Relaxed structures from a DFT study of the 180° domain wall on (11-20) in wurtzite CuI

They can include metastable forms and reference structures, such as a clean host or a free molecule. Learned potentials proposed many of the starting structures, and made any amorphous part.

The unit cell (CuI), relaxed in r2SCAN+rVV10:
{"group": "P6_3mc", "cell": {"a": 4.337, "c": 6.812}, "sites": [["Cu", "2b", "1/3", "2/3", 0.0587], ["I", "2b", "1/3", "2/3", 0.4413]]}

The unit cell (CuI), relaxed in LDA:
{"group": "P6_3mc", "cell": {"a": 4.255, "c": 6.666}, "sites": [["Cu", "2b", "1/3", "2/3", 0.0583], ["I", "2b", "1/3", "2/3", 0.4417]]}

The unit cell (CuI), relaxed in HSE06:
{"group": "P6_3mc", "cell": {"a": 4.43, "c": 6.939}, "sites": [["Cu", "2b", "1/3", "2/3", 0.0587], ["I", "2b", "1/3", "2/3", 0.4413]]}

The unit cell (CuI), relaxed in r2SCAN:
{"group": "P6_3mc", "cell": {"a": 4.371, "c": 6.862}, "sites": [["Cu", "2b", "1/3", "2/3", 0.0589], ["I", "2b", "1/3", "2/3", 0.4411]]}

The unit cell (CuI), relaxed in PBEsol:
{"group": "P6_3mc", "cell": {"a": 4.313, "c": 6.754}, "sites": [["Cu", "2b", "1/3", "2/3", 0.0583], ["I", "2b", "1/3", "2/3", 0.4417]]}
